Relaxed crystal structures

TmIrO4 (P21/c), relaxed in r2SCAN:
{"group": "P2_1/c", "cell": {"a": 7.463, "b": 5.264, "c": 7.267, "beta": 98.47}, "sites": [["Tm", "4e", 0.1511, 0.2202, 0.3879], ["Ir", "4e", 0.3372, 0.729, 0.1983], ["O", "4e", 0.1086, 0.5252, 0.1766], ["O", "4e", 0.1887, 0.0181, 0.1172], ["O", "4e", 0.3311, 0.6163, 0.9428], ["O", "4e", 0.437, 0.1015, 0.8076]]}

TmIrO4 (P2/c), relaxed in r2SCAN:
{"group": "P2/c", "cell": {"a": 4.808, "b": 5.636, "c": 5.4, "beta": 95.2}, "sites": [["Tm", "2f", 0.5, 0.6819, 0.25], ["Ir", "2e", 0, 0.1475, 0.25], ["O", "4g", 0.2119, 0.8973, 0.4538], ["O", "4g", 0.2537, 0.3812, 0.3938]]}

UIrAl (P-62m), relaxed in r2SCAN:
{"group": "P-62m", "cell": {"a": 6.958, "c": 4.073}, "sites": [["U", "3f", 0.4256, 0, 0], ["Ir", "1a", 0, 0, 0], ["Ir", "2d", "1/3", "2/3", 0.5], ["Al", "3g", 0.7665, 0, 0.5]]}

UMg3Ir4 (P4/mmm), relaxed in r2SCAN:
{"group": "P4/mmm", "cell": {"a": 4.292, "c": 6.976}, "sites": [["U", "1a", 0, 0, 0], ["Mg", "1b", 0, 0, 0.5], ["Mg", "1c", 0.5, 0.5, 0], ["Mg", "1d", 0.5, 0.5, 0.5], ["Ir", "4i", 0, 0.5, 0.2531]]}
